Relaxed surfaces of Ba4Ir3O10 (Cmce)

Miller indices refer to the conventional cell with roughly a = 5.8 Å, b = 13.3 Å, c = 13.2 Å. A slab's termination, or an adsorbate's site, needn't be the most stable one. Unless it was free, the lattice is the bulk crystal's, which may come from another functional.

A (010) slab with N added as an adsorbate (16 Ba, 12 Ir, 1 N and 40 O atoms, net moment 1.1 μB), relaxed in RPBE with the first 52 atoms held:
69
Lattice="5.8721 0 0 0 13.715 0 0 0 29.6478" pbc="T T F"
O 0 9.126 6.675
O 2.936 11.447 6.675
Ba 2.936 8.839 6.9
Ba 0 11.734 6.9
Ir 0 8.873 8.65
Ir 2.936 11.699 8.65
O 1.378 7.374 8.764
O 4.494 7.374 8.764
O 1.468 10.286 8.802
O 4.404 10.286 8.802
O 1.558 13.199 8.764
O 4.314 13.199 8.764
O 2.936 1.982 9.645
O 0 4.876 9.645
Ba 0 1.917 9.668
Ba 2.936 4.94 9.668
Ir 2.936 0 10.221
Ir 0 6.858 10.221
O 0 8.839 10.798
Ba 2.936 8.775 10.775
O 2.936 11.733 10.798
Ba 0 11.798 10.775
O 1.468 3.429 11.542
O 4.404 3.429 11.542
O 1.601 0.499 11.718
O 4.271 0.499 11.718
O 1.335 6.358 11.718
O 4.537 6.358 11.718
Ir 2.936 2.06 11.8
Ir 0 4.798 11.8
O 2.936 9.137 13.355
O 0 11.435 13.355
Ba 0 8.545 13.511
Ba 2.936 12.028 13.511
Ba 0 1.687 13.637
Ba 2.936 5.17 13.637
O 2.936 2.28 13.793
O 0 4.578 13.793
Ir 2.936 8.917 15.348
Ir 0 11.656 15.348
O 1.601 7.357 15.43
O 4.271 7.357 15.43
O 1.335 13.216 15.43
O 4.537 13.216 15.43
O 1.468 10.286 15.606
O 4.404 10.286 15.606
O 0 1.982 16.35
O 2.936 4.876 16.35
Ba 2.936 1.917 16.373
Ba 0 4.94 16.373
Ir 0 0 16.926
Ir 2.936 6.858 16.926
Ba 0.037 8.721 17.384
Ba 3.038 11.631 17.439
O 5.775 11.689 17.421
O 2.956 8.834 17.478
N 1.373 13.686 18.246
O 4.456 0.522 18.347
O 4.325 6.27 18.342
O 3.917 3.176 18.392
O 1.55 6.508 18.405
O 1.02 3.834 18.474
Ir 2.822 4.875 18.514
Ir 5.702 2.182 18.609
O 1.353 0.981 19.069
Ba 5.86 5.219 20.291
O 2.788 4.774 20.514
O 5.578 2.574 20.575
Ba 3.073 2.299 20.696

A (010) slab with N added as an adsorbate (16 Ba, 12 Ir, 1 N and 40 O atoms, net moment 1.3 μB), relaxed in RPBE with the first 52 atoms held:
69
Lattice="5.8721 0 0 0 13.715 0 0 0 29.6478" pbc="T T F"
O 0 9.126 6.675
O 2.936 11.447 6.675
Ba 2.936 8.839 6.9
Ba 0 11.734 6.9
Ir 0 8.873 8.65
Ir 2.936 11.699 8.65
O 1.378 7.374 8.764
O 4.494 7.374 8.764
O 1.468 10.286 8.802
O 4.404 10.286 8.802
O 1.558 13.199 8.764
O 4.314 13.199 8.764
O 2.936 1.982 9.645
O 0 4.876 9.645
Ba 0 1.917 9.668
Ba 2.936 4.94 9.668
Ir 2.936 0 10.221
Ir 0 6.858 10.221
O 0 8.839 10.798
Ba 2.936 8.775 10.775
O 2.936 11.733 10.798
Ba 0 11.798 10.775
O 1.468 3.429 11.542
O 4.404 3.429 11.542
O 1.601 0.499 11.718
O 4.271 0.499 11.718
O 1.335 6.358 11.718
O 4.537 6.358 11.718
Ir 2.936 2.06 11.8
Ir 0 4.798 11.8
O 2.936 9.137 13.355
O 0 11.435 13.355
Ba 0 8.545 13.511
Ba 2.936 12.028 13.511
Ba 0 1.687 13.637
Ba 2.936 5.17 13.637
O 2.936 2.28 13.793
O 0 4.578 13.793
Ir 2.936 8.917 15.348
Ir 0 11.656 15.348
O 1.601 7.357 15.43
O 4.271 7.357 15.43
O 1.335 13.216 15.43
O 4.537 13.216 15.43
O 1.468 10.286 15.606
O 4.404 10.286 15.606
O 0 1.982 16.35
O 2.936 4.876 16.35
Ba 2.936 1.917 16.373
Ba 0 4.94 16.373
Ir 0 0 16.926
Ir 2.936 6.858 16.926
Ba 0.001 8.719 17.406
Ba 2.902 11.665 17.429
O 2.941 8.838 17.479
O 0.053 11.726 17.459
O 1.472 0.641 18.298
O 1.196 3.65 18.401
O 4.328 6.282 18.357
O 1.541 6.426 18.375
N 4.808 0.425 18.516
O 4.062 3.179 18.476
Ir 2.861 4.854 18.512
Ir 5.825 2.052 18.558
O 4.147 13.457 19.358
Ba 5.785 4.989 20.275
Ba 2.729 2.092 20.468
O 5.858 2.352 20.543
O 2.793 4.683 20.494

A (010) slab (16 Ba, 12 Ir and 40 O atoms, net moment 1.7 μB), relaxed in RPBE with the first 52 atoms held:
68
Lattice="5.8721 0 0 0 13.715 0 0 0 29.6478" pbc="T T F"
O 0 9.126 6.675
O 2.936 11.447 6.675
Ba 2.936 8.839 6.9
Ba 0 11.734 6.9
Ir 0 8.873 8.65
Ir 2.936 11.699 8.65
O 1.378 7.374 8.764
O 4.494 7.374 8.764
O 1.468 10.286 8.802
O 4.404 10.286 8.802
O 1.558 13.199 8.764
O 4.314 13.199 8.764
O 2.936 1.982 9.645
O 0 4.876 9.645
Ba 0 1.917 9.668
Ba 2.936 4.94 9.668
Ir 2.936 0 10.221
Ir 0 6.858 10.221
O 0 8.839 10.798
Ba 2.936 8.775 10.775
O 2.936 11.733 10.798
Ba 0 11.798 10.775
O 1.468 3.429 11.542
O 4.404 3.429 11.542
O 1.601 0.499 11.718
O 4.271 0.499 11.718
O 1.335 6.358 11.718
O 4.537 6.358 11.718
Ir 2.936 2.06 11.8
Ir 0 4.798 11.8
O 2.936 9.137 13.355
O 0 11.435 13.355
Ba 0 8.545 13.511
Ba 2.936 12.028 13.511
Ba 0 1.687 13.637
Ba 2.936 5.17 13.637
O 2.936 2.28 13.793
O 0 4.578 13.793
Ir 2.936 8.917 15.348
Ir 0 11.656 15.348
O 1.601 7.357 15.43
O 4.271 7.357 15.43
O 1.335 13.216 15.43
O 4.537 13.216 15.43
O 1.468 10.286 15.606
O 4.404 10.286 15.606
O 0 1.982 16.35
O 2.936 4.876 16.35
Ba 2.936 1.917 16.373
Ba 0 4.94 16.373
Ir 0 0 16.926
Ir 2.936 6.858 16.926
Ba 0.019 8.759 17.414
Ba 2.955 11.814 17.414
O 2.943 8.835 17.472
O 0.007 11.737 17.472
O 4.484 0.45 18.378
O 1.381 0.59 18.357
O 4.092 3.198 18.389
O 1.156 3.66 18.39
O 4.318 6.268 18.357
O 1.549 6.409 18.379
Ir 5.803 2.03 18.496
Ir 2.867 4.828 18.497
Ba 2.868 1.941 20.276
Ba 5.801 4.92 20.272
O 5.747 2.258 20.461
O 2.813 4.597 20.463

A (111) slab (24 Ba, 18 Ir and 60 O atoms, net moment 6.4 μB), relaxed in r2SCAN with the first 36 atoms held:
102
Lattice="7.233 0 0 2.3057 14.2809 0 0 0 29.8656" pbc="T T F"
O 2.12 6.632 12.13
O 0.502 1.759 12.818
Ba 4.45 5.99 12.967
O 6.811 7.555 13.003
O 2.935 3.48 13.091
Ba 1.979 9.357 13.152
O 4.088 11.43 13.414
Ba 6.557 12.976 13.353
Ir 2.303 1.621 13.607
O 4.45 8.604 14.01
O 6.824 10.178 14.197
Ba 8.059 5.164 14.329
O 4.252 1.309 14.396
O 8.888 12.866 14.401
O 4.196 14.136 14.404
O 5.671 3.848 14.521
Ir 6.399 8.286 14.797
Ir 3.775 3.214 14.933
Ir 4.927 10.354 14.933
Ir 3.456 12.423 15.069
O 1.878 2.58 15.345
Ba 6.723 1.264 15.537
O 3.297 5.119 15.469
O 5.659 6.573 15.462
O 8.2 7.843 15.465
O 3.031 10.53 15.668
O 5.405 12.105 15.856
Ir 5.246 4.807 16.259
Ba 3.297 7.732 16.513
O 5.767 9.278 16.451
Ba 7.876 11.352 16.714
O 4.614 2.948 16.775
Ba 3.099 0.438 16.899
O 3.043 13.154 16.863
O 7.047 4.668 17.048
O 7.735 14.077 17.735
O 3.396 3.305 7.202
O 5.43 5.21 8.009
Ba 6.963 7.892 8.203
O 1.963 9.053 8.238
Ir 4.654 3.421 8.392
Ba 6.463 0.583 8.486
O 6.411 13.411 8.468
Ba 4.302 11.654 8.567
O 6.73 10.478 9.083
O 9.088 12.054 9.063
O 6.409 3.167 9.378
O 1.563 0.189 9.478
O 3.937 1.941 9.559
O 7.961 5.832 9.574
Ba 3.134 7.077 9.654
Ir 8.719 10.183 9.77
Ir 5.992 5.062 9.908
Ir 7.269 12.274 9.929
Ir 3.44 0.087 10.096
O 5.666 7.024 10.433
O 3.334 9.854 10.449
Ba 1.823 3.308 10.602
O 4.213 4.687 10.728
O 8.016 8.578 10.671
O 5.414 12.444 10.798
O 7.741 14.094 10.786
Ir 7.555 6.779 11.33
O 8.137 11.275 11.467
Ba 5.642 9.718 11.628
O 6.856 4.951 11.774
O 2.967 0.805 11.919
Ba 2.935 13.342 11.864
Ba 5.344 2.439 11.962
Ba 2.205 3.989 17.904
O 4.582 5.623 17.946
Ba 6.919 7.367 18.001
O 0.693 1.477 18.092
Ba 4.213 10.991 18.238
O 1.718 9.434 18.399
Ir 2.299 13.93 18.536
O 3.336 1.74 19.138
O 2.114 6.615 19.08
O 4.441 8.264 19.067
O 9.072 12.131 19.194
Ba 5.726 3.12 19.263
O 6.521 10.854 19.416
O 4.189 13.684 19.433
Ir 4.109 6.341 19.77
Ir 2.585 8.434 19.936
Ir 1.557 1.366 19.958
Ir 8.368 10.526 20.096
Ba 6.721 13.632 20.212
O 6.821 0.596 20.292
O 3.612 4.487 20.306
O 5.986 6.239 20.388
O 1.14 3.261 20.488
O 8 8.654 20.803
O 3.125 10.23 20.783
Ba 5.553 9.054 21.299
Ba 1.086 5.845 21.38
O 3.444 7.298 21.397
Ir 2.895 3.007 21.473
O 7.891 11.656 21.628
Ba 2.892 12.817 21.663
O 2.119 1.218 21.856
O 4.153 3.123 22.664

A (010) slab (16 Ba, 12 Ir and 40 O atoms, net moment 4 μB), relaxed in r2SCAN with the first 24 atoms held:
68
Lattice="5.7753 0 0 0 13.263 0 0 0 29.5707" pbc="T T F"
O 1.444 3.316 12.896
O 4.331 3.316 12.896
O 1.564 0.436 12.962
O 4.211 0.436 12.962
O 1.324 6.195 12.962
O 4.452 6.195 12.962
Ir 2.888 1.971 13.075
Ir 0 4.66 13.075
O 2.888 8.767 14.532
O 0 11.128 14.532
Ba 0 8.218 14.686
Ba 2.888 11.676 14.686
Ba 0 1.587 14.885
Ba 2.888 5.045 14.885
O 2.888 2.135 15.039
O 0 4.496 15.039
Ir 2.888 8.603 16.496
Ir 0 11.292 16.496
O 1.564 7.068 16.609
O 4.211 7.068 16.609
O 1.324 12.827 16.609
O 4.452 12.827 16.609
O 1.444 9.947 16.675
O 4.331 9.947 16.675
O 0 8.806 7.924
O 2.888 11.088 7.924
Ba 2.888 8.485 8.141
Ba 0 11.409 8.141
Ir 0 8.568 9.875
Ir 2.888 11.327 9.875
O 1.352 7.076 9.995
O 4.423 7.076 9.995
O 1.444 9.947 10.002
O 4.331 9.947 10.002
O 1.536 12.819 9.995
O 4.24 12.819 9.995
Ba 0 1.845 10.999
O 2.888 1.988 10.967
O 0 4.644 10.967
Ba 2.888 4.786 10.999
Ir 2.888 0.019 11.453
Ir 0 6.613 11.453
Ba 2.888 8.492 12.008
O 0 8.587 11.992
O 2.888 11.308 11.992
Ba 0 11.402 12.008
Ba 2.888 1.861 17.562
O 0 1.955 17.579
O 2.888 4.676 17.579
Ba 0 4.771 17.562
Ir 2.888 6.65 18.118
Ir 0 13.244 18.118
Ba 0 8.477 18.571
O 2.888 8.62 18.604
O 0 11.275 18.604
Ba 2.888 11.418 18.571
O 1.352 0.444 19.576
O 4.423 0.444 19.576
O 1.444 3.316 19.569
O 4.331 3.316 19.569
O 1.536 6.187 19.576
O 4.24 6.187 19.576
Ir 0 1.936 19.695
Ir 2.888 4.695 19.695
Ba 2.888 1.854 21.43
Ba 0 4.778 21.43
O 0 2.175 21.647
O 2.888 4.457 21.647

A (011) slab (24 Ba, 18 Ir and 60 O atoms, net moment 4.1 μB), relaxed in r2SCAN with the first 36 atoms held:
102
Lattice="5.7753 0 0 0 18.7569 0 0 0 29.4987" pbc="T T F"
Ir 2.888 4.948 12.22
Ir 0 18.498 12.589
O 2.888 15.091 12.99
Ba 0 15.007 13.074
O 1.564 3.943 13.386
O 4.211 3.943 13.386
O 1.444 17.421 13.413
O 4.331 17.421 13.413
Ba 0 10.531 13.456
Ba 2.888 1.293 13.597
O 2.888 6.449 13.726
O 2.888 10.034 13.735
Ba 0 6.365 13.81
O 1.564 12.704 14.003
O 4.211 12.704 14.003
O 0 1.014 14.094
Ir 2.888 16.597 14.49
Ir 2.888 4.689 14.749
Ir 2.888 14.068 14.749
Ir 2.888 11.539 15.008
O 0 8.364 15.405
O 1.564 15.431 15.496
O 4.211 15.431 15.496
Ba 0 3.014 15.689
O 2.888 2.93 15.773
O 2.888 18.102 15.764
Ba 2.888 8.086 15.901
Ba 0 17.605 16.042
O 1.564 5.436 16.113
O 4.211 5.436 16.113
O 1.444 10.715 16.085
O 4.331 10.715 16.085
Ba 0 13.128 16.425
O 2.888 13.044 16.509
Ir 0 9.638 16.91
Ir 2.888 4.431 17.278
O 1.233 12.949 8.095
O 4.542 12.949 8.095
O 0 10.385 8.256
Ba 2.888 10.151 8.396
Ir 2.888 13.587 8.54
Ba 0 15.639 8.851
Ba 2.888 5.776 9.014
O 1.366 18.032 8.998
O 4.409 18.032 8.998
O 0 5.453 9.077
Ba 2.888 1.472 9.201
O 0 1.71 9.179
O 1.402 8.048 9.327
O 4.373 8.048 9.327
Ir 0 12.026 9.411
O 2.888 15.038 9.64
Ir 0 9.405 9.975
Ir 0 0.012 10.079
Ir 0 6.936 10.287
O 1.336 10.825 10.527
O 4.439 10.825 10.527
O 2.888 3.681 10.67
O 0 13.553 10.667
Ba 0 3.45 11.129
O 0 16.964 11.137
Ba 2.888 17.117 11.101
O 1.477 6.07 11.329
O 4.298 6.07 11.329
O 1.345 0.775 11.458
O 4.431 0.775 11.458
Ba 2.888 12.758 11.551
O 0 8.434 11.806
Ba 2.888 8.414 11.75
O 0 0.945 17.693
Ba 2.888 0.965 17.749
Ba 2.888 15.378 17.947
O 1.345 8.604 18.041
O 4.431 8.604 18.041
O 1.477 3.308 18.17
O 4.298 3.308 18.17
Ba 0 5.929 18.37
Ba 2.888 11.019 18.397
O 0 11.172 18.362
O 2.888 5.697 18.829
O 0 14.582 18.832
O 1.336 17.311 18.972
O 4.439 17.311 18.972
Ir 0 2.443 19.212
Ir 0 9.367 19.42
Ir 0 18.73 19.524
O 2.888 13.098 19.859
Ir 0 16.11 20.088
O 1.402 1.331 20.171
O 4.373 1.331 20.171
O 0 7.669 20.319
Ba 2.888 7.907 20.298
O 0 3.926 20.422
Ba 2.888 3.603 20.485
O 1.366 10.104 20.501
O 4.409 10.104 20.501
Ba 0 12.496 20.648
Ir 2.888 14.549 20.959
Ba 2.888 17.985 21.102
O 0 17.751 21.243
O 1.233 15.187 21.404
O 4.542 15.187 21.404

A (001) slab (8 Ba, 6 Ir and 20 O atoms, net moment 2 μB), relaxed in r2SCAN with the first 12 atoms held:
34
Lattice="5.7753 0 0 2.8876 6.6316 0 0 0 29.063" pbc="T T F"
Ba 5.775 3.216 12.803
Ba 2.888 0.52 13.065
O 5.775 0.521 13.184
Ir 2.888 5.026 13.187
O 2.888 3.062 13.351
O 4.331 5.205 14.532
O 7.219 5.205 14.532
O 5.775 3.062 15.712
O 2.888 0.521 15.879
Ir 5.775 5.026 15.876
Ba 5.775 0.52 15.998
Ba 2.888 3.216 16.26
O 3.842 1.788 8.177
O 5.929 3.567 8.869
Ba 5.614 6.317 9.129
Ir 5.438 1.832 9.22
O 8.459 6.321 9.263
Ba 2.716 3.525 9.807
O 1.232 1.454 10.689
O 4.344 1.311 10.8
Ir 8.624 6.59 11.233
O 4.243 5.124 11.639
O 7.278 5.116 11.696
O 4.39 5.116 17.367
O 7.13 5.124 17.424
Ir 5.736 6.59 17.83
O 1.457 1.311 18.263
O 4.12 1.454 18.374
Ba 5.604 3.525 19.256
Ir 2.55 1.832 19.843
O 5.571 6.321 19.8
Ba 8.501 6.317 19.934
O 3.041 3.567 20.194
O 0.954 1.788 20.886

A (111) slab (24 Ba, 18 Ir and 60 O atoms, net moment 9.9 μB), relaxed in r2SCAN with the first 50 atoms held:
102
Lattice="7.233 0 0 2.3057 14.2809 0 0 0 31.6106" pbc="T T F"
Ir 5.246 4.807 12.214
O 5.767 9.278 12.406
Ba 3.297 7.732 12.468
O 4.614 2.948 12.73
Ba 7.876 11.352 12.669
O 3.043 13.154 12.818
Ba 3.099 0.438 12.854
O 7.047 4.668 13.003
O 7.735 14.077 13.69
Ba 2.145 4.027 13.839
O 4.506 5.591 13.875
O 0.629 1.516 13.963
Ba 6.906 7.393 14.024
Ba 4.252 11.013 14.225
O 1.782 9.467 14.287
Ir 2.303 13.938 14.479
O 2.144 6.64 14.883
O 4.518 8.215 15.07
Ba 5.753 3.2 15.201
O 6.582 10.902 15.273
O 9.123 12.172 15.276
O 4.252 13.627 15.269
O 3.365 1.885 15.393
Ir 4.093 6.323 15.67
Ir 1.469 1.251 15.805
Ir 2.622 8.391 15.805
Ir 8.383 10.46 15.941
O 6.805 0.616 16.217
O 0.991 3.155 16.342
O 3.353 4.61 16.334
O 5.894 5.88 16.337
Ba 6.723 13.582 16.409
O 7.958 8.567 16.541
O 3.099 10.142 16.728
Ir 2.941 2.844 17.131
O 3.461 7.315 17.324
Ba 0.992 5.769 17.386
O 2.308 0.985 17.647
Ba 5.57 9.389 17.586
O 7.971 11.191 17.735
Ba 3.099 12.755 17.771
O 4.742 2.705 17.92
O 5.429 12.114 18.608
Ba 7.072 2.063 18.757
O 2.2 3.628 18.793
Ba 4.6 5.43 18.942
O 7.862 13.834 18.881
Ba 1.946 9.05 19.143
O 6.71 7.504 19.204
Ir 7.23 11.975 19.397
O 3.057 0.809 7.976
Ba 5.281 2.469 8.224
O 0.465 2.038 8.977
O 2.949 3.445 9.042
O 4.137 11.436 9.333
Ba 6.339 12.928 9.341
Ba 2.065 9.829 9.374
Ir 2.259 1.601 9.48
O 6.777 10.069 9.897
O 4.504 8.572 10.027
O 4.241 1.318 10.322
O 8.812 12.519 10.338
O 5.708 3.877 10.448
Ba 0.873 4.929 10.371
O 4.061 14.203 10.434
Ir 6.39 8.162 10.598
O 8.248 7.723 10.84
Ir 4.993 10.328 10.842
Ir 3.802 3.255 10.89
Ir 3.458 12.389 10.988
O 1.936 2.569 11.318
O 3.296 5.114 11.485
Ba 6.728 1.204 11.564
O 5.774 6.648 11.7
O 3.107 10.483 11.686
O 5.459 12.156 11.726
O 7.017 4.626 19.884
O 2.136 6.299 19.925
O 6.702 10.134 19.91
Ba 3.442 1.297 20.047
O 1.947 11.668 20.126
O 3.307 14.213 20.293
Ir 1.785 4.393 20.623
Ir 8.675 13.527 20.721
Ir 7.483 6.454 20.768
O 4.229 9.059 20.771
Ir 6.086 8.62 21.013
O 1.182 2.579 21.176
Ba 4.37 11.853 21.239
O 6.769 12.905 21.162
O 5.93 1.183 21.288
O 3.665 4.263 21.273
O 7.972 8.21 21.584
O 5.699 6.713 21.714
Ir 0.678 0.901 22.13
Ba 3.178 6.954 22.236
Ba 6.138 3.854 22.27
O 1.106 5.346 22.277
O 2.473 0.463 22.634
O 2.294 13.337 22.569
Ba 4.89 0.032 23.386
O 7.114 1.692 23.635

A (111) slab (40 Ba, 30 Ir and 100 O atoms, net moment 13.7 μB), relaxed in r2SCAN with the first 50 atoms held:
170
Lattice="7.233 0 0 2.3057 14.2809 0 0 0 41.4459" pbc="T T F"
Ir 2.941 2.844 17.131
O 3.461 7.315 17.324
Ba 0.992 5.769 17.386
O 2.308 0.985 17.647
Ba 5.57 9.389 17.586
O 7.971 11.191 17.735
Ba 3.099 12.755 17.771
O 4.742 2.705 17.92
O 5.429 12.114 18.608
Ba 7.072 2.063 18.757
O 2.2 3.628 18.793
Ba 4.6 5.43 18.942
O 7.862 13.834 18.881
Ba 1.946 9.05 19.143
O 6.71 7.504 19.204
Ir 7.23 11.975 19.397
O 7.072 4.677 19.8
O 2.213 6.252 19.987
Ba 3.448 1.237 20.119
O 4.276 8.939 20.191
O 6.818 10.209 20.194
O 1.946 11.663 20.186
O 3.365 14.202 20.311
Ir 1.788 4.359 20.587
Ir 7.549 6.428 20.723
Ir 8.702 13.568 20.723
Ir 6.077 8.496 20.859
O 6.805 12.934 21.135
O 5.919 1.192 21.26
O 1.047 2.646 21.252
O 3.589 3.916 21.255
Ba 4.418 11.618 21.327
O 5.653 6.604 21.459
O 8.026 8.178 21.646
Ir 0.635 0.881 22.049
O 1.156 5.352 22.242
Ba 5.919 3.806 22.303
Ba 3.265 7.426 22.504
O 2.308 13.302 22.565
O 5.665 9.227 22.653
Ba 8.026 10.792 22.689
O 2.436 0.742 22.838
O 3.124 10.15 23.525
Ba 4.766 0.1 23.674
O 7.128 1.665 23.711
O 5.557 11.871 23.799
Ba 2.295 3.467 23.86
O 4.404 5.54 24.122
Ba 6.873 7.086 24.06
Ir 4.924 10.012 24.314
O 3.054 0.853 7.963
Ba 5.283 2.505 8.206
O 0.461 2.08 8.982
O 2.95 3.481 9.041
O 4.15 11.483 9.329
Ba 2.051 9.896 9.379
Ba 6.348 12.969 9.35
Ir 2.257 1.634 9.47
O 6.779 10.137 9.937
O 4.539 8.624 10.061
O 4.24 1.361 10.305
O 8.81 12.522 10.288
O 5.689 3.948 10.378
Ba 0.892 4.962 10.365
O 4.047 14.242 10.419
Ir 6.431 8.231 10.641
O 8.282 7.766 10.788
Ir 3.81 3.291 10.884
Ir 4.985 10.39 10.865
Ir 3.436 12.428 10.966
O 1.964 2.582 11.318
O 3.31 5.15 11.516
Ba 6.723 1.3 11.587
O 5.829 6.688 11.731
O 3.089 10.531 11.677
O 5.426 12.227 11.743
Ir 5.291 4.826 12.169
Ba 3.393 7.688 12.39
O 5.712 9.404 12.472
O 4.64 2.95 12.716
Ba 7.833 11.43 12.747
O 2.887 13.187 12.744
O 7.117 4.555 12.845
Ba 3.066 0.469 12.856
O 7.707 14.112 13.727
Ba 2.205 4.028 13.881
O 0.629 1.522 13.972
O 4.728 5.469 13.978
Ba 6.872 7.463 14.11
Ba 4.23 11.016 14.202
O 1.766 9.454 14.271
Ir 2.293 13.94 14.482
O 2.17 6.631 14.827
O 4.506 8.214 15.029
Ba 5.757 3.201 15.195
O 4.247 13.627 15.246
O 6.564 10.894 15.288
O 9.104 12.166 15.256
O 3.369 1.892 15.391
Ir 4.104 6.329 15.665
Ir 1.473 1.249 15.808
Ir 2.622 8.378 15.786
Ir 8.376 10.453 15.942
O 6.824 0.596 16.235
O 0.993 3.155 16.346
O 3.37 4.614 16.358
O 5.895 5.946 16.389
Ba 6.718 13.582 16.411
O 7.969 8.561 16.555
O 3.089 10.126 16.718
O 4.776 2.729 24.728
O 7.129 4.294 24.891
Ba 3.453 13.554 25.034
O 1.97 6.909 25.057
O 4.495 8.241 25.088
O 6.872 9.7 25.1
O 8.274 12.259 25.211
Ir 6.723 2.403 25.504
Ir 6.392 11.606 25.638
Ir 5.243 4.477 25.66
Ir 3.762 6.526 25.781
O 4.496 10.964 26.055
O 5.994 0.69 26.19
O 1.301 1.962 26.158
O 5.924 13.509 26.199
Ba 2.108 9.654 26.251
O 3.359 4.641 26.417
O 5.695 6.224 26.619
Ir 7.878 13.197 26.964
Ba 3.636 1.84 27.244
O 6.099 3.401 27.175
Ba 0.993 5.392 27.336
O 3.137 7.386 27.468
O 7.236 11.334 27.474
Ba 5.66 8.828 27.565
O 2.464 13.024 27.719
O 7.981 8.3 28.601
Ba 4.799 12.386 28.59
Ba 7.265 1.426 28.699
O 3.225 9.905 28.73
O 7.284 13.949 28.702
O 2.153 3.452 28.974
Ba 4.472 5.167 29.056
Ir 2.574 8.029 29.277
O 2.439 0.628 29.702
O 2.037 6.168 29.715
O 4.777 2.324 29.768
O 4.555 7.706 29.93
Ba 8.375 11.556 29.859
O 5.902 10.274 30.127
Ir 4.429 0.427 30.48
Ir 2.88 2.466 30.581
Ir 4.055 9.565 30.562
O 6.816 5.089 30.658
Ir 1.434 4.625 30.805
O 6.124 12.895 31.027
Ba 6.973 7.893 31.08
O 2.176 8.907 31.068
O 3.625 11.495 31.141
O 6.288 0.333 31.157
O 3.326 4.232 31.384
O 1.086 2.719 31.509
Ir 5.608 11.221 31.976
O 3.715 1.372 32.117
Ba 5.814 2.96 32.067
Ba 3.823 14.167 32.096
O 4.915 9.374 32.405
O 7.404 10.775 32.463
Ba 2.582 10.351 33.24
O 4.811 12.002 33.483

A (113) slab (32 Ba, 24 Ir and 80 O atoms, net moment 12 μB), relaxed in r2SCAN with the first 54 atoms held:
136
Lattice="7.233 0 0 -0.3161 20.6941 0 0 0 29.2688" pbc="T T F"
O 1.782 2.04 12.113
O 4.426 15.057 12.096
O 4.518 0.566 12.207
O 5.578 18.603 12.212
Ba 1.796 8.716 12.542
Ba 6.756 14.095 12.527
O 3.043 5.982 12.573
Ba 4.252 3.429 12.793
Ir 2.622 0.371 12.938
Ir 6.08 10.718 12.938
O 0.744 11.472 12.876
O 4.184 9.964 12.999
Ba 0.676 18.007 13.082
Ba 5.404 7.341 13.348
Ba 3.131 12.721 13.333
O 1.884 15.455 13.303
O 0.725 0.176 13.668
O 6.582 2.833 13.663
O 0.502 6.379 13.779
O 3.145 19.397 13.762
Ir 1.15 2.127 14.04
O 1.89 3.95 14.269
O 5.603 12.139 14.315
Ba 4.284 16.969 14.29
Ir 2.303 5.882 14.407
O 6.92 9.609 14.432
O 3.099 1.473 14.582
O 6.756 15.899 14.687
O 2.935 7.763 14.837
Ir 0.319 11.49 14.862
Ba 5.57 0.403 14.979
O 4.252 5.233 14.954
O 0.731 13.422 14.999
Ir 1.472 15.245 15.229
O 2.12 10.993 15.49
O 6.393 18.669 15.506
O 3.273 14.538 15.606
O 1.896 17.196 15.6
Ba 6.723 4.651 15.936
Ba 4.45 10.031 15.921
O 0.738 1.917 15.966
Ba 1.63 20.059 16.187
Ir 3.775 6.654 16.331
O 5.671 7.408 16.27
Ir 0 17.001 16.331
O 1.878 5.9 16.392
Ba 5.603 13.943 16.475
Ba 3.099 3.277 16.742
Ba 0.826 8.656 16.726
O 6.811 11.39 16.696
O 5.337 16.806 17.062
O 3.96 19.463 17.057
O 5.429 2.315 17.173
O 0.84 15.332 17.156
O 4.605 3.352 7.93
O 5.571 0.868 8.027
O 0.431 15.829 8.2
Ir 6.39 2.67 8.426
O 1.622 13.17 8.413
O 6.608 18.583 8.407
Ba 3.105 8.556 8.528
Ir 5.386 19.856 8.598
O 4.181 6.209 8.756
O 0.749 1.819 8.9
O 6.83 4.568 8.853
O 5.265 9.901 9.051
Ba 1.816 17.913 9.112
Ba 4.042 12.858 9.377
Ir 1.094 14.661 9.443
Ir 4.939 4.456 9.53
Ba 6.512 7.36 9.494
O 3.037 15.459 9.45
Ba 3.151 1.672 9.57
O 6.546 13.906 9.765
O 4.035 19.323 9.761
Ba 0.392 11.446 10.013
Ba 5.454 16.552 10.037
O 1.675 7.011 10.237
O 3.034 4.276 10.296
O 2.826 10.434 10.309
O 5.554 2.794 10.499
Ir 3.471 6.208 10.65
O 4.231 8.02 10.876
O 0.69 16.167 10.885
Ir 4.668 9.945 10.974
O 1.956 13.626 11.065
Ba 6.907 0.577 11.239
O 5.405 5.572 11.209
O 1.821 19.967 11.279
O 5.27 11.836 11.436
Ir 2.607 15.515 11.443
O 3.106 17.453 11.389
O 6.577 9.296 11.54
Ba 0.664 4.495 11.56
Ir 3.761 19.306 11.799
Ir 5.777 18.76 17.47
O 3.278 8.076 17.729
Ba 1.958 12.877 17.709
Ir 0.015 1.857 17.826
O 4.585 5.536 17.832
O 6.433 20.613 17.879
Ba 2.948 16.795 18.03
O 0.485 18.099 17.99
O 4.449 11.8 18.059
O 0.666 3.746 18.203
Ir 5.187 7.427 18.295
O 1.932 1.205 18.384
O 5.624 9.352 18.393
Ir 6.384 11.164 18.619
O 4.3 14.578 18.77
O 7.029 6.937 18.96
O 0.947 10.361 19.032
O 6.821 13.096 18.972
Ba 4.4 0.82 19.232
Ba 2.23 5.926 19.255
O 3.309 3.466 19.503
O 5.504 18.743 19.508
Ir 4.916 12.916 19.738
Ba 6.704 15.7 19.699
O 6.817 1.913 19.819
Ir 1.528 2.711 19.826
Ba 3.342 10.012 19.775
Ba 5.813 4.514 19.892
O 4.59 7.471 20.217
Ba 0.49 20.153 20.156
O 3.025 12.803 20.416
O 1.873 15.553 20.369
O 5.673 11.163 20.513
Ba 6.749 8.816 20.741
Ir 4.153 18.21 20.67
Ir 3.465 14.702 20.843
O 1 4.202 20.855
O 2.931 19.483 20.862
O 2.19 1.543 21.068
O 4.283 16.504 21.242
O 5.249 14.02 21.338
